Relaxed crystal structures

BiMgTaO6 (P42nm), relaxed in r2SCAN+rVV10:
{"group": "P4_2nm", "cell": {"a": 4.78, "c": 9.438}, "sites": [["Mg", "2a", 0, 0, 0], ["Bi", "2a", 0, 0, 0.3314], ["Ta", "2a", 0, 0, 0.669], ["O", "4c", 0.3069, 0.3069, 0.0066], ["O", "4c", 0.3093, 0.3093, 0.3249], ["O", "4c", 0.2959, 0.2959, 0.6653]]}

BiMgSbO6 (P42nm), relaxed in r2SCAN+rVV10:
{"group": "P4_2nm", "cell": {"a": 4.742, "c": 9.503}, "sites": [["Mg", "2a", 0, 0, 0], ["Bi", "2a", 0, 0, 0.3322], ["Sb", "2a", 0, 0, 0.6667], ["O", "4c", 0.3059, 0.3059, 0.0074], ["O", "4c", 0.3122, 0.3122, 0.3282], ["O", "4c", 0.2974, 0.2974, 0.6643]]}

CaBiSbO6 (P312), relaxed in r2SCAN+rVV10:
{"group": "P312", "cell": {"a": 5.392, "c": 4.963}, "sites": [["Ca", "1a", 0, 0, 0], ["Bi", "1d", "1/3", "2/3", 0.5], ["Sb", "1f", "2/3", "1/3", 0.5], ["O", "6l", 0.3709, 0.0149, 0.2753]]}

ScSbO4 (P2/c), relaxed in r2SCAN+rVV10:
{"group": "P2/c", "cell": {"a": 4.775, "b": 5.642, "c": 5.167, "beta": 92.63}, "sites": [["Sb", "2e", 0, 0.164, 0.25], ["Sc", "2f", 0.5, 0.6647, 0.25], ["O", "4g", 0.2638, 0.3859, 0.4078], ["O", "4g", 0.221, 0.1038, 0.9344]]}

BiScSnO6 (P42nm), relaxed in r2SCAN+rVV10:
{"group": "P4_2nm", "cell": {"a": 4.814, "c": 9.745}, "sites": [["Sc", "2a", 0, 0, 0], ["Bi", "2a", 0, 0, 0.3337], ["Sn", "2a", 0, 0, 0.6668], ["O", "4c", 0.3065, 0.3065, 0.0028], ["O", "4c", 0.3081, 0.3081, 0.3312], ["O", "4c", 0.3027, 0.3027, 0.6673]]}

Bi2Sc2HfSnO12 (Cmm2), relaxed in r2SCAN+rVV10:
{"group": "Cmm2", "cell": {"a": 6.82, "b": 6.836, "c": 9.75}, "sites": [["Sc", "2a", 0, 0, 0], ["Bi", "2a", 0, 0, 0.3351], ["Sn", "2a", 0, 0, 0.6672], ["Sc", "2b", 0, 0.5, 0.4993], ["Bi", "2b", 0, 0.5, 0.8319], ["Hf", "2b", 0, 0.5, 0.168], ["O", "4d", 0.3067, 0, 0.0007], ["O", "4d", 0.307, 0, 0.3315], ["O", "4d", 0.3024, 0, 0.666], ["O", "4e", 0, 0.1938, 0.503], ["O", "4e", 0, 0.1924, 0.8309], ["O", "4e", 0, 0.1958, 0.1694]]}

BiScO4 (Cmmm), relaxed in r2SCAN+rVV10:
{"group": "Cmmm", "cell": {"a": 6.717, "b": 6.965, "c": 3.281}, "sites": [["Bi", "2a", 0, 0, 0], ["Sc", "2c", 0.5, 0, 0.5], ["O", "4g", 0.3061, 0, 0], ["O", "4j", 0, 0.1957, 0.5]]}

BiMgSbO6 (P321), relaxed in r2SCAN+rVV10:
{"group": "P321", "cell": {"a": 8.928, "c": 4.69}, "sites": [["Sb", "1a", 0, 0, 0], ["Sb", "2d", "1/3", "2/3", 0.5135], ["Mg", "3e", 0.3652, 0, 0], ["Bi", "3f", 0.6956, 0, 0.5], ["O", "6g", 0.214, 0.0914, 0.227], ["O", "6g", 0.5809, 0.1193, 0.2577], ["O", "6g", 0.4518, 0.2197, 0.7255]]}

Bi2Sc3SbO12 (Cmmm), relaxed in r2SCAN+rVV10:
{"group": "Cmmm", "cell": {"a": 6.669, "b": 6.92, "c": 9.71}, "sites": [["Sb", "2a", 0, 0, 0], ["Bi", "4k", 0, 0, 0.3299], ["Sc", "2c", 0.5, 0, 0.5], ["Sc", "4l", 0, 0.5, 0.1612], ["O", "4g", 0.2949, 0, 0], ["O", "8o", 0.3066, 0, 0.3309], ["O", "4j", 0, 0.1956, 0.5], ["O", "8n", 0, 0.1916, 0.1565]]}

Bi4Sc4TiSn3O24 (Cmm2), relaxed in r2SCAN+rVV10:
{"group": "Cmm2", "cell": {"a": 6.792, "b": 6.79, "c": 19.359}, "sites": [["Ti", "2a", 0, 0, 0.0021], ["Sc", "2a", 0, 0, 0.1629], ["Bi", "2a", 0, 0, 0.3318], ["Sn", "2a", 0, 0, 0.4999], ["Sc", "2a", 0, 0, 0.6684], ["Bi", "2a", 0, 0, 0.8371], ["Bi", "2b", 0, 0.5, 0.0809], ["Sn", "2b", 0, 0.5, 0.2483], ["Sc", "2b", 0, 0.5, 0.4161], ["Bi", "2b", 0, 0.5, 0.5841], ["Sn", "2b", 0, 0.5, 0.7518], ["Sc", "2b", 0, 0.5, 0.919], ["O", "4d", 0.2937, 0, 0.0008], ["O", "4d", 0.3064, 0, 0.1656], ["O", "4d", 0.3081, 0, 0.3309], ["O", "4d", 0.3027, 0, 0.5002], ["O", "4d", 0.3064, 0, 0.6692], ["O", "4d", 0.3084, 0, 0.8347], ["O", "4e", 0, 0.1884, 0.0771], ["O", "4e", 0, 0.1971, 0.2478], ["O", "4e", 0, 0.1934, 0.4171], ["O", "4e", 0, 0.1918, 0.5829], ["O", "4e", 0, 0.1971, 0.7527], ["O", "4e", 0, 0.1894, 0.9235]]}

BiScSnO6 (P2/c), relaxed in r2SCAN+rVV10:
{"group": "P2/c", "cell": {"a": 4.846, "b": 5.75, "c": 15.853, "beta": 90.94}, "sites": [["Sn", "2e", 0, 0.822, 0.25], ["Sn", "2f", 0.5, 0.3415, 0.25], ["Bi", "4g", -0.007, 0.1728, 0.0847], ["Sc", "4g", 0.4986, 0.6741, 0.0835], ["O", "4g", 0.2722, 0.3954, 0.1413], ["O", "4g", 0.2698, 0.4007, 0.474], ["O", "4g", 0.2721, 0.397, 0.8065], ["O", "4g", 0.2418, 0.1027, 0.3055], ["O", "4g", 0.2135, 0.1085, 0.642], ["O", "4g", 0.2358, 0.102, 0.9772]]}

Bi2Sc3SbO12 (P2/c), relaxed in r2SCAN+rVV10:
{"group": "P2/c", "cell": {"a": 4.852, "b": 17.244, "c": 5.256, "beta": 91.8}, "sites": [["Sb", "2e", 0, 0.0538, 0.25], ["Bi", "2e", 0, 0.39, 0.25], ["Bi", "2e", 0, 0.7282, 0.25], ["Sc", "2f", 0.5, 0.2158, 0.25], ["Sc", "2f", 0.5, 0.5559, 0.25], ["Sc", "2f", 0.5, 0.8933, 0.25], ["O", "4g", 0.261, 0.1251, 0.4116], ["O", "4g", 0.2708, 0.4657, 0.42], ["O", "4g", 0.2752, 0.8033, 0.4167], ["O", "4g", 0.2187, 0.0333, 0.9352], ["O", "4g", 0.2315, 0.3663, 0.9253], ["O", "4g", 0.2316, 0.7051, 0.9248]]}

Bi2Sc3SbO12 (P2/c), relaxed in r2SCAN+rVV10:
{"group": "P2/c", "cell": {"a": 4.855, "b": 5.731, "c": 15.787, "beta": 91.76}, "sites": [["Sb", "2e", 0, 0.8315, 0.25], ["Sc", "2f", 0.5, 0.3392, 0.25], ["Bi", "4g", -0.0018, 0.1749, 0.0844], ["Sc", "4g", 0.5028, 0.6692, 0.0851], ["O", "4g", 0.2794, 0.3948, 0.1393], ["O", "4g", 0.2707, 0.4005, 0.4736], ["O", "4g", 0.2581, 0.3877, 0.8038], ["O", "4g", 0.2269, 0.0985, 0.3056], ["O", "4g", 0.2197, 0.1126, 0.6463], ["O", "4g", 0.2347, 0.1008, 0.9769]]}

Bi2Sc3SbO12 (P-1), relaxed in r2SCAN+rVV10:
{"group": "P-1", "cell": {"a": 4.829, "b": 5.754, "c": 8.134, "alpha": 77.82, "beta": 91.49, "gamma": 89.21}, "sites": [["Sb", "1a", 0, 0, 0], ["Sc", "1e", 0.5, 0.5, 0], ["Bi", "2i", 0.0022, 0.2235, 0.3336], ["Sc", "2i", 0.5002, 0.7183, 0.3298], ["O", "2i", 0.219, 0.2288, 0.1073], ["O", "2i", 0.7898, 0.9675, 0.2137], ["O", "2i", 0.2391, 0.9138, 0.4545], ["O", "2i", 0.2694, 0.7452, 0.1054], ["O", "2i", 0.7187, 0.4743, 0.2224], ["O", "2i", 0.2691, 0.4175, 0.4459]]}
